Relaxed point defects in Bi2WO6 (Pca21)

Each is one defect in a periodic cell, named by the atoms that it adds and removes. Nearby atoms may have rearranged, and its site needn't be the most stable one. Unless it was free, the lattice is the bulk crystal's, which may come from another functional.

Fe in place of one Bi atom (Bi31FeO96W16, atomic moments summing to 4.8 μB), loosely relaxed in r2SCAN:
144
Lattice="0 0 -10.9997 10.9602 0 -5.4998 0 -16.569 0" pbc="T T T"
W 10.945 -4.196 -16.303
O 10.541 -2.388 -16.037
O 9.521 -16.564 -15.012
O 9.757 -12.766 -14.902
O 9.846 -8.191 -14.933
O 9.535 -4.384 -14.725
Bi 8.081 -15.289 -13.804
Bi 8.431 -9.462 -13.812
Bi 10.818 -1.266 -13.798
W 5.51 -12.419 -13.644
W 8.166 -4.098 -13.617
O 5.035 -10.651 -13.267
O 10.539 -10.649 -13.268
O 5.915 -14.204 -13.211
O 7.74 -5.871 -13.219
O 8.593 -2.309 -13.202
O 9.65 -16.562 -12.25
O 4.058 -8.292 -12.296
O 6.785 -8.265 -12.296
O 6.899 -0.014 -12.26
O 9.479 -8.245 -12.242
O 4.172 -0.01 -12.249
O 3.978 -12.783 -12.144
O 9.454 -12.76 -12.143
O 4.097 -4.516 -11.982
O 9.549 -4.432 -11.977
O 6.742 -3.751 -12.034
O 6.785 -12.069 -11.925
Bi 2.676 -7.037 -11.154
Bi 5.6 -15.298 -11.051
Bi 5.398 -9.557 -11.097
Bi 10.832 -9.503 -11.141
Bi 8.108 -6.985 -11.084
Bi 8.335 -1.279 -11.056
Bi 0.116 -15.29 -11.049
Bi 2.843 -1.274 -11.035
W 2.741 -12.443 -10.887
W 8.213 -12.424 -10.889
W 5.447 -4.148 -10.856
W 10.925 -4.126 -10.875
O 2.33 -14.22 -10.468
O 7.813 -14.207 -10.469
O 3.241 -10.683 -10.483
O 8.673 -10.652 -10.491
O 5.901 -5.917 -10.475
O 5.001 -2.383 -10.412
O 10.528 -2.345 -10.447
O 0.398 -5.932 -10.167
O 1.559 -8.383 -9.669
O 4.222 -8.296 -9.553
O 4.031 -16.562 -9.498
O 9.522 -16.563 -9.495
O 6.941 -8.287 -9.541
O 9.672 -8.277 -9.519
O 1.291 -0.007 -9.502
O 6.773 -0.003 -9.502
O 4.282 -12.807 -9.388
O 9.762 -12.771 -9.395
O 6.934 -3.796 -9.299
O 1.442 -3.678 -9.313
O 1.474 -12.099 -9.164
O 6.946 -12.101 -9.165
O 4.071 -4.535 -9.215
O 9.605 -4.487 -9.215
Fe 0.445 -7.293 -8.628
Bi 2.945 -9.62 -8.364
Bi 2.603 -15.295 -8.294
Bi 8.093 -15.298 -8.296
Bi 8.358 -9.547 -8.327
Bi 5.622 -7.021 -8.332
Bi 5.34 -1.272 -8.288
Bi 10.839 -1.271 -8.29
W 0.026 -12.427 -8.14
W 5.51 -12.439 -8.133
W 8.226 -4.155 -8.108
W 2.693 -4.144 -8.124
O 5.046 -10.648 -7.787
O 2.06 -5.906 -7.835
O 0.412 -14.212 -7.709
O 5.91 -14.212 -7.688
O 10.537 -10.642 -7.747
O 7.789 -5.936 -7.728
O 3.179 -2.384 -7.679
O 8.671 -2.394 -7.66
O 1.186 -8.199 -6.979
O 4.159 -16.557 -6.751
O 9.649 -16.562 -6.754
O 4.016 -8.278 -6.812
O 6.785 -8.263 -6.779
O 9.522 -8.264 -6.761
O 1.414 -0.016 -6.764
O 6.915 -0.011 -6.749
O 3.974 -12.763 -6.64
O 9.45 -12.765 -6.641
O 6.74 -3.813 -6.576
O 4.053 -4.588 -6.489
O 1.295 -3.777 -6.535
O 1.303 -12.09 -6.426
O 6.783 -12.063 -6.426
O 9.599 -4.589 -6.445
Bi 2.498 -6.972 -5.728
Bi 10.847 -9.554 -5.608
Bi 5.359 -9.514 -5.576
Bi 8.118 -6.974 -5.577
Bi 2.854 -1.281 -5.553
Bi 0.112 -15.297 -5.546
Bi 5.605 -15.297 -5.545
Bi 8.349 -1.285 -5.547
W 2.729 -12.429 -5.386
W 8.213 -12.406 -5.385
W 5.432 -4.156 -5.393
O 2.329 -14.208 -4.96
O 7.805 -14.194 -4.958
O 3.186 -10.645 -5.017
O 8.689 -10.632 -5.027
O 0.401 -5.912 -5
O 5.938 -5.909 -4.98
O 5.01 -2.369 -5.019
O 1.442 -8.274 -4.133
O 4.214 -8.265 -4.053
O 1.295 -16.566 -3.999
O 6.977 -8.251 -4.04
O 4.036 0.001 -4.001
O 6.772 -0.009 -3.998
O 4.279 -12.77 -3.902
O 1.419 -3.813 -3.787
O 6.859 -3.757 -3.806
O 1.47 -12.082 -3.663
O 6.948 -12.072 -3.671
O 4.111 -4.467 -3.737
Bi 2.878 -9.543 -2.902
Bi 0.146 -7.008 -2.872
Bi 2.613 -15.294 -2.797
Bi 5.621 -6.994 -2.843
Bi 5.345 -1.273 -2.798
W 0.027 -12.421 -2.634
W 2.731 -4.166 -2.62
O 2.361 -5.981 -2.297
O 0.432 -14.196 -2.197
O 3.118 -2.389 -2.174
O 1.301 -8.285 -1.344
O 1.429 0.001 -1.253
O 1.312 -3.984 -1.003
O 1.315 -12.064 -0.917

Fe in place of one Bi atom (Bi31FeO96W16, charge +2, atomic moments summing to 2.9 μB), relaxed in r2SCAN:
144
Lattice="0 0 -10.9997 10.9602 0 -5.4998 0 -16.569 0" pbc="T T T"
W 10.949 -4.147 -16.37
O 10.502 -2.393 -15.912
O 9.651 -8.274 -15.028
O 9.695 -12.709 -14.886
O 9.374 -0.061 -14.836
O 9.656 -4.509 -14.661
Bi 8.086 -15.253 -13.781
Bi 8.338 -9.568 -13.833
Bi 10.747 -1.291 -13.806
W 5.455 -12.428 -13.625
W 10.937 -12.43 -13.646
W 8.245 -4.146 -13.609
O 10.564 -10.645 -13.271
O 5.868 -14.205 -13.198
O 4.966 -10.685 -13.201
O 7.776 -5.908 -13.236
O 8.731 -2.371 -13.157
O 6.933 -16.563 -12.268
O 4.032 -8.271 -12.277
O 6.778 -8.297 -12.275
O 9.531 -8.291 -12.276
O 4.218 -0.041 -12.273
O 9.684 -0.021 -12.176
O 3.895 -12.826 -12.104
O 9.469 -12.756 -12.115
O 6.751 -3.772 -12.081
O 6.809 -12.075 -11.953
O 4.089 -4.506 -11.926
O 9.556 -4.492 -11.911
Bi 5.582 -15.286 -11.089
Bi 10.848 -9.555 -11.055
Bi 5.345 -9.537 -11.052
Bi 2.602 -7.004 -11.057
Bi 8.109 -7.03 -11.062
Bi 3.006 -1.392 -11.076
Bi 8.322 -1.245 -11.012
W 2.649 -12.405 -10.885
W 8.202 -12.439 -10.88
W 5.492 -4.157 -10.858
O 1.948 -14.286 -10.688
O 7.779 -14.235 -10.493
O 3.133 -10.676 -10.543
O 0.43 -5.927 -10.48
O 5.951 -5.913 -10.481
O 5.005 -2.344 -10.472
O 8.69 -10.706 -10.43
O 10.551 -2.344 -10.388
O 1.035 -16.404 -9.842
O 6.74 -16.509 -9.513
O 1.403 -8.299 -9.535
O 4.149 -8.272 -9.526
O 6.911 -8.302 -9.524
O 9.648 -8.289 -9.53
O 3.933 -0.021 -9.513
O 9.488 -16.549 -9.409
O 4.124 -12.899 -9.394
O 1.518 -3.801 -9.359
O 9.724 -12.939 -9.313
O 6.975 -3.735 -9.342
O 1.462 -12.179 -9.159
O 6.833 -12.125 -9.24
O 4.186 -4.496 -9.179
O 9.647 -4.495 -9.179
Bi 2.444 -15.234 -8.502
Bi 8.061 -15.174 -8.363
Bi 10.851 -1.283 -8.389
Bi 8.344 -9.573 -8.314
Bi 2.846 -9.528 -8.278
Bi 0.113 -6.998 -8.312
Bi 5.608 -7.007 -8.314
Bi 5.349 -1.222 -8.299
W 5.413 -12.448 -8.181
W 10.946 -12.502 -8.052
W 2.767 -4.149 -8.122
W 8.247 -4.102 -8.112
O 10.556 -10.718 -7.913
O 5 -10.67 -7.839
O 0.345 -14.234 -7.725
O 5.896 -14.21 -7.744
O 2.303 -5.914 -7.729
O 7.765 -5.886 -7.743
O 3.204 -2.362 -7.717
O 8.745 -2.332 -7.72
O 1.459 -16.543 -6.923
O 4.248 -16.535 -6.782
O 7.069 -16.485 -6.756
O 1.319 -8.29 -6.777
O 4.036 -8.29 -6.774
O 6.769 -8.289 -6.774
O 9.527 -8.287 -6.798
O 3.958 -12.74 -6.641
O 9.402 -12.693 -6.628
O 1.257 -3.768 -6.59
O 6.763 -3.745 -6.589
O 6.727 -12.079 -6.468
O 10.085 -16.357 -6.424
O 1.268 -12.145 -6.402
O 4.093 -4.496 -6.444
O 9.544 -4.5 -6.437
Bi 2.898 -1.247 -5.66
Bi 0.151 -15.273 -5.627
Bi 5.643 -15.258 -5.584
Bi 5.364 -9.546 -5.555
Bi 2.615 -7.005 -5.553
Bi 8.077 -6.989 -5.588
Bi 10.819 -9.521 -5.528
Bi 8.412 -1.153 -5.476
W 2.709 -12.451 -5.384
W 8.141 -12.39 -5.394
W 0.003 -4.143 -5.355
W 5.49 -4.12 -5.377
O 2.406 -14.306 -5.067
O 8.587 -10.606 -5.004
O 0.468 -5.902 -4.987
O 5.961 -5.893 -4.981
O 5.03 -2.349 -4.967
O 7.757 -14.148 -4.92
O 3.098 -10.694 -4.948
O 1.311 -16.56 -4.069
O 4.078 -16.546 -4.037
O 6.777 -16.549 -4.037
O 1.423 -8.282 -4.027
O 4.172 -8.304 -4.025
O 6.898 -8.302 -4.037
O 4.214 -12.822 -3.869
O 1.515 -3.773 -3.843
O 7.001 -3.736 -3.841
O 6.849 -12.033 -3.687
O 4.187 -4.487 -3.681
O 1.439 -12.37 -3.618
Bi 2.712 -15.229 -3.005
Bi 2.838 -9.549 -2.789
Bi 0.108 -7.017 -2.805
Bi 5.6 -7.017 -2.817
Bi 5.394 -1.27 -2.835
W 2.771 -4.158 -2.621
O 2.317 -5.923 -2.248
O 3.214 -2.379 -2.168
O 0.402 -14.291 -1.846
O 1.601 -16.562 -1.347
O 1.29 -8.283 -1.268
O 1.261 -3.797 -1.092
O 1.256 -11.987 -0.93
Fe 0.618 -15.51 -0.403

Co in place of one Bi atom (Bi31CoO96W16, atomic moments summing to 3.9 μB), loosely relaxed in r2SCAN:
144
Lattice="0 0 -10.9997 10.9602 0 -5.4998 0 -16.569 0" pbc="T T T"
W 10.929 -4.186 -16.328
O 10.54 -2.374 -16.02
O 9.518 -16.561 -15.004
O 9.775 -12.765 -14.912
O 9.901 -8.159 -14.924
O 9.595 -4.38 -14.675
Bi 8.081 -15.286 -13.796
Bi 8.47 -9.436 -13.82
Bi 10.813 -1.271 -13.797
W 5.519 -12.419 -13.64
W 8.175 -4.098 -13.631
O 5.032 -10.653 -13.266
O 10.545 -10.657 -13.263
O 5.916 -14.203 -13.202
O 7.741 -5.866 -13.231
O 8.575 -2.306 -13.2
O 4.059 -8.288 -12.306
O 6.778 -8.254 -12.305
O 9.648 -16.563 -12.243
O 3.963 -12.786 -12.154
O 9.439 -12.764 -12.151
O 9.45 -8.28 -12.198
O 4.175 -0.013 -12.241
O 6.899 -0.016 -12.25
O 6.666 -3.754 -12.102
O 6.772 -12.071 -11.903
O 4.026 -4.512 -11.927
O 9.484 -4.418 -11.922
Bi 2.686 -7.02 -11.183
Bi 5.403 -9.554 -11.106
Bi 10.84 -9.509 -11.138
Bi 8.106 -6.987 -11.079
Bi 0.115 -15.29 -11.041
Bi 5.6 -15.3 -11.041
Bi 2.844 -1.273 -11.025
Bi 8.335 -1.28 -11.05
W 2.741 -12.447 -10.884
W 8.213 -12.427 -10.882
W 5.431 -4.148 -10.862
W 10.909 -4.124 -10.88
O 2.335 -14.225 -10.46
O 7.816 -14.212 -10.459
O 3.246 -10.69 -10.477
O 8.675 -10.665 -10.474
O 5.891 -5.916 -10.493
O 4.999 -2.39 -10.392
O 10.542 -2.339 -10.444
O 0.399 -5.92 -10.245
O 1.579 -8.394 -9.679
O 4.224 -8.3 -9.554
O 4.031 -16.563 -9.488
O 9.523 -16.563 -9.488
O 6.945 -8.287 -9.547
O 9.681 -8.281 -9.506
O 1.291 -0.009 -9.493
O 6.771 -0.007 -9.491
O 4.3 -12.81 -9.395
O 9.784 -12.779 -9.402
O 6.984 -3.804 -9.366
O 1.488 -3.696 -9.384
O 4.101 -4.55 -9.166
O 9.655 -4.469 -9.167
O 1.492 -12.108 -9.14
O 6.961 -12.113 -9.141
Co 0.565 -7.259 -8.672
Bi 2.966 -9.633 -8.354
Bi 2.602 -15.296 -8.284
Bi 8.093 -15.301 -8.287
Bi 8.364 -9.547 -8.323
Bi 5.625 -7.021 -8.335
Bi 5.342 -1.268 -8.273
Bi 10.836 -1.271 -8.281
W 0.03 -12.433 -8.135
W 5.514 -12.447 -8.126
W 2.684 -4.144 -8.134
W 8.226 -4.147 -8.118
O 2.005 -5.927 -7.884
O 5.047 -10.653 -7.783
O 0.407 -14.218 -7.699
O 5.907 -14.219 -7.677
O 10.534 -10.65 -7.74
O 7.787 -5.93 -7.748
O 3.151 -2.393 -7.692
O 8.64 -2.381 -7.664
O 1.188 -8.22 -6.985
O 4.021 -8.282 -6.815
O 6.787 -8.255 -6.784
O 9.519 -8.259 -6.755
O 1.414 -0.015 -6.753
O 4.155 -16.56 -6.74
O 9.648 -16.562 -6.746
O 9.435 -12.776 -6.652
O 6.911 -0.011 -6.739
O 3.959 -12.768 -6.647
O 1.228 -3.792 -6.601
O 6.662 -3.818 -6.65
O 1.292 -12.098 -6.404
O 6.772 -12.067 -6.406
O 3.98 -4.596 -6.449
O 9.523 -4.558 -6.404
Bi 2.484 -6.979 -5.745
Bi 5.373 -9.506 -5.574
Bi 10.843 -9.538 -5.595
Bi 8.122 -6.955 -5.587
Bi 0.109 -15.298 -5.54
Bi 5.604 -15.296 -5.535
Bi 2.845 -1.272 -5.531
Bi 8.349 -1.286 -5.537
W 2.729 -12.434 -5.379
W 8.215 -12.408 -5.382
W 5.408 -4.159 -5.41
O 3.191 -10.649 -5.018
O 8.701 -10.635 -5.041
O 0.389 -5.909 -5.009
O 5.932 -5.907 -5.008
O 5.01 -2.375 -5.015
O 2.334 -14.211 -4.945
O 7.807 -14.195 -4.948
O 1.447 -8.264 -4.134
O 4.223 -8.267 -4.056
O 6.996 -8.233 -4.048
O 1.299 -0.003 -3.991
O 4.032 -0.004 -3.993
O 6.771 -0.007 -3.988
O 4.301 -12.77 -3.911
O 1.482 -3.815 -3.857
O 6.919 -3.768 -3.876
O 6.967 -12.071 -3.651
O 4.166 -4.465 -3.689
O 1.487 -12.083 -3.64
Bi 2.881 -9.543 -2.907
Bi 0.143 -6.999 -2.872
Bi 5.63 -6.987 -2.851
Bi 2.612 -15.295 -2.785
Bi 5.349 -1.273 -2.789
W 0.032 -12.423 -2.627
W 2.739 -4.158 -2.63
O 2.358 -5.971 -2.303
O 0.436 -14.2 -2.187
O 3.117 -2.384 -2.175
O 1.298 -8.277 -1.344
O 1.427 -0.003 -1.245
O 1.237 -3.953 -1.086
O 1.303 -12.071 -0.895

Co in place of one Bi atom (Bi31CoO96W16, charge +2, atomic moments summing to 1.8 μB), loosely relaxed in r2SCAN:
144
Lattice="0 0 -10.9997 10.9602 0 -5.4998 0 -16.569 0" pbc="T T T"
W 10.945 -4.204 -16.319
O 10.524 -2.417 -16.069
O 9.539 -16.563 -15.009
O 9.761 -12.824 -14.908
O 9.625 -4.446 -14.682
O 10.121 -7.55 -14.368
Bi 8.079 -15.274 -13.808
Bi 10.817 -1.26 -13.749
W 5.492 -12.436 -13.646
Bi 8.025 -9.685 -13.611
W 8.202 -4.119 -13.647
O 10.446 -10.692 -13.27
O 5.075 -10.647 -13.276
O 5.916 -14.196 -13.187
O 7.71 -5.859 -13.204
O 8.609 -2.328 -13.228
O 9.282 -8.439 -12.3
O 4.04 -8.3 -12.315
O 6.709 -8.312 -12.301
O 6.898 -0.021 -12.252
O 3.935 -12.749 -12.16
O 4.18 -0.017 -12.241
O 9.657 0 -12.247
O 9.443 -12.811 -12.128
O 6.685 -3.725 -12.118
O 4.059 -4.537 -11.955
O 6.804 -12.048 -11.919
O 9.518 -4.435 -11.94
Bi 10.764 -9.543 -11.243
Bi 2.668 -6.969 -11.234
Bi 5.29 -9.582 -11.053
Bi 8.075 -6.999 -11.115
Bi 0.11 -15.332 -10.996
Bi 5.607 -15.317 -11.011
Bi 2.856 -1.278 -11.01
Bi 8.346 -1.285 -11.047
W 2.72 -12.44 -10.874
W 8.215 -12.443 -10.872
W 5.455 -4.14 -10.885
W 10.93 -4.126 -10.89
O 2.329 -14.205 -10.458
O 8.735 -10.67 -10.495
O 3.175 -10.65 -10.484
O 5.933 -5.915 -10.505
O 10.556 -2.349 -10.476
O 7.795 -14.205 -10.436
O 5.01 -2.399 -10.406
O 0.535 -5.947 -10.227
O 1.531 -8.252 -9.595
O 6.916 -8.282 -9.565
O 9.677 -8.285 -9.559
O 4.052 -16.561 -9.492
O 4.178 -8.303 -9.545
O 1.303 -0.012 -9.488
O 6.791 -0.011 -9.491
O 9.529 -0.014 -9.482
O 4.297 -12.774 -9.416
O 9.764 -12.77 -9.37
O 7.011 -3.804 -9.372
O 1.482 -3.677 -9.362
O 6.951 -12.056 -9.155
O 4.103 -4.539 -9.191
O 9.675 -4.48 -9.18
O 1.464 -12.093 -9.141
Co 0.719 -7.05 -8.605
Bi 8.344 -9.527 -8.366
Bi 5.597 -7 -8.368
Bi 2.615 -15.304 -8.263
Bi 8.117 -15.316 -8.273
Bi 2.895 -9.613 -8.34
Bi 5.364 -1.252 -8.252
Bi 10.851 -1.276 -8.268
W 0.006 -12.445 -8.137
W 5.511 -12.431 -8.137
W 8.248 -4.163 -8.126
W 2.718 -4.086 -8.14
O 2.053 -5.946 -7.918
O 5.001 -10.648 -7.772
O 7.789 -5.958 -7.769
O 0.43 -14.22 -7.681
O 5.917 -14.195 -7.697
O 10.551 -10.624 -7.709
O 3.176 -2.36 -7.747
O 8.67 -2.421 -7.634
O 1.124 -8.097 -7.056
O 3.949 -8.315 -6.808
O 6.741 -8.244 -6.8
O 4.159 -16.55 -6.741
O 3.934 -12.789 -6.671
O 9.501 -8.289 -6.696
O 6.689 -3.863 -6.652
O 1.418 -0.016 -6.748
O 6.917 -0.009 -6.745
O 9.657 -0.014 -6.742
O 9.441 -12.761 -6.641
O 1.275 -3.82 -6.599
O 3.996 -4.58 -6.478
O 1.27 -12.065 -6.407
O 6.775 -12.042 -6.413
O 9.566 -4.643 -6.41
Bi 10.872 -9.649 -5.757
Bi 2.503 -6.949 -5.716
Bi 5.326 -9.562 -5.631
Bi 8.051 -6.927 -5.649
Bi 0.121 -15.289 -5.54
Bi 5.624 -15.278 -5.54
Bi 8.353 -1.297 -5.525
Bi 2.857 -1.237 -5.483
W 2.714 -12.437 -5.401
W 8.214 -12.396 -5.379
W 5.42 -4.162 -5.417
O 2.305 -14.203 -4.95
O 7.782 -14.19 -4.953
O 3.212 -10.661 -5.046
O 8.716 -10.646 -4.974
O 0.413 -5.923 -5.007
O 5.924 -5.948 -5.021
O 5.037 -2.39 -5.046
O 1.482 -8.266 -4.175
O 4.258 -8.277 -4.075
O 6.775 -16.565 -3.989
O 7.105 -8.255 -3.973
O 1.324 -0.016 -3.995
O 4.044 -0.007 -3.987
O 4.284 -12.787 -3.919
O 1.489 -3.813 -3.856
O 6.954 -3.797 -3.903
O 6.948 -12.076 -3.654
O 4.176 -4.471 -3.708
O 1.467 -12.068 -3.647
Bi 2.894 -9.537 -2.928
Bi 0.16 -7 -2.932
Bi 5.612 -6.982 -2.875
Bi 2.624 -15.313 -2.767
Bi 5.381 -1.253 -2.758
W 0.042 -12.453 -2.619
W 2.755 -4.155 -2.638
O 2.356 -5.988 -2.337
O 0.455 -14.198 -2.207
O 3.124 -2.396 -2.173
O 1.316 -8.324 -1.369
O 1.43 -0.012 -1.244
O 1.267 -3.988 -1.068
O 1.265 -12.054 -0.879

Co in place of one Bi atom (Bi31CoO96W16, charge +4, atomic moments summing to 1.9 μB), loosely relaxed in r2SCAN:
144
Lattice="0 0 -10.9997 10.9602 0 -5.4998 0 -16.569 0" pbc="T T T"
W 10.938 -4.151 -16.402
O 10.382 -2.398 -16.008
O 9.466 -16.514 -15.538
O 9.642 -8.269 -15.026
O 9.649 -12.745 -14.805
O 9.526 -4.546 -14.811
Bi 10.827 -1.29 -13.96
Bi 7.968 -15.181 -13.836
Bi 8.349 -9.574 -13.803
Bi 5.58 -7.049 -13.764
W 5.465 -12.405 -13.595
W 10.954 -12.44 -13.627
W 8.224 -4.164 -13.637
O 8.739 -2.337 -13.324
O 6.009 -14.203 -13.203
O 4.978 -10.678 -13.189
O 10.557 -10.664 -13.235
O 7.777 -5.906 -13.205
O 9.665 -0.002 -12.454
O 4.138 -16.548 -12.31
O 6.878 -16.543 -12.293
O 4.047 -8.275 -12.261
O 6.784 -8.296 -12.26
O 9.539 -8.295 -12.253
O 4.218 -4.473 -12.117
O 9.656 -4.456 -12.058
O 4.029 -12.837 -12.025
O 9.525 -12.814 -12.041
O 6.88 -3.721 -11.999
O 6.872 -12.067 -11.942
Co 0.778 -15.367 -11.183
Bi 8.342 -1.259 -11.212
Bi 5.56 -15.275 -11.072
Bi 2.96 -1.346 -11.11
Bi 10.863 -9.562 -11.043
Bi 5.365 -9.536 -11.018
Bi 2.609 -7.018 -11.026
Bi 8.122 -7.044 -11.039
W 5.502 -4.143 -10.909
W 8.235 -12.451 -10.841
W 2.737 -12.393 -10.846
O 2.156 -14.291 -10.581
O 4.961 -2.319 -10.559
O 10.572 -2.285 -10.55
O 3.198 -10.663 -10.491
O 0.437 -5.915 -10.474
O 5.93 -5.886 -10.498
O 7.758 -14.249 -10.449
O 8.737 -10.73 -10.394
O 1.141 -16.35 -9.677
O 6.726 -16.547 -9.55
O 3.965 -0.009 -9.556
O 1.414 -8.298 -9.528
O 4.152 -8.268 -9.511
O 6.914 -8.309 -9.512
O 9.656 -8.301 -9.505
O 9.5 -0.02 -9.524
O 4.029 -4.463 -9.366
O 4.143 -12.885 -9.304
O 9.539 -4.348 -9.311
O 1.337 -3.728 -9.265
O 6.838 -3.694 -9.263
O 9.706 -12.992 -9.234
O 1.426 -12.151 -9.196
O 6.842 -12.112 -9.215
Bi 10.857 -1.412 -8.583
Bi 2.614 -15.253 -8.362
Bi 8.056 -15.247 -8.431
Bi 5.336 -1.277 -8.38
Bi 8.358 -9.589 -8.295
Bi 2.843 -9.531 -8.262
Bi 0.121 -6.999 -8.309
Bi 5.603 -7.027 -8.294
W 2.718 -4.136 -8.179
W 5.456 -12.44 -8.118
W 8.196 -4.111 -8.14
O 10.574 -10.753 -7.828
O 4.999 -10.675 -7.786
O 2.309 -5.901 -7.772
O 7.777 -5.878 -7.819
O 3.178 -2.348 -7.783
O 0.44 -14.226 -7.707
O 5.956 -14.232 -7.716
O 8.646 -2.304 -7.628
O 4.21 -16.536 -6.851
O 1.466 -0.061 -6.921
O 1.327 -8.287 -6.77
O 4.043 -8.289 -6.758
O 6.775 -8.296 -6.763
O 9.531 -8.295 -6.771
O 7.03 -0.081 -6.748
O 4.022 -12.789 -6.55
O 9.423 -12.706 -6.553
O 4.181 -4.456 -6.6
O 9.653 -4.531 -6.597
O 6.76 -12.045 -6.457
O 1.382 -3.789 -6.511
O 6.884 -3.792 -6.478
O 1.332 -12.13 -6.42
Bi 0.147 -15.317 -5.715
Bi 2.929 -1.292 -5.688
Bi 5.65 -15.306 -5.629
O 9.996 -15.641 -5.51
Bi 5.365 -9.556 -5.542
Bi 10.83 -9.551 -5.53
Bi 2.63 -7.028 -5.533
Bi 8.092 -7.046 -5.533
Bi 7.934 -1.638 -5.546
W 8.151 -12.376 -5.357
W 0.023 -4.152 -5.396
W 5.452 -4.155 -5.384
W 2.719 -12.475 -5.347
O 2.359 -14.341 -5.063
O 5.196 -2.289 -5.061
O 8.616 -10.601 -4.971
O 0.428 -5.888 -4.97
O 5.876 -5.904 -4.98
O 7.661 -14.126 -4.896
O 3.124 -10.726 -4.902
O 4.091 -16.538 -4.063
O 1.339 -0.089 -4.084
O 1.429 -8.275 -4.017
O 4.16 -8.305 -4.011
O 6.9 -8.303 -4.016
O 6.828 -0.041 -4.002
O 4.028 -4.351 -3.852
O 4.205 -12.874 -3.789
O 6.876 -3.782 -3.765
O 6.83 -11.992 -3.682
O 1.343 -3.699 -3.742
O 1.423 -12.401 -3.616
Bi 2.655 -15.291 -3.005
Bi 2.825 -9.553 -2.775
Bi 0.099 -7.036 -2.773
Bi 5.356 -1.258 -2.819
W 2.713 -4.116 -2.632
W 0.001 -12.55 -2.503
O 2.328 -5.882 -2.285
O 3.155 -2.323 -2.177
O 0.406 -14.275 -1.748
O 1.296 -8.282 -1.263
O 1.384 -0.006 -1.241
O 1.369 -3.784 -0.997
O 1.376 -12.016 -0.931
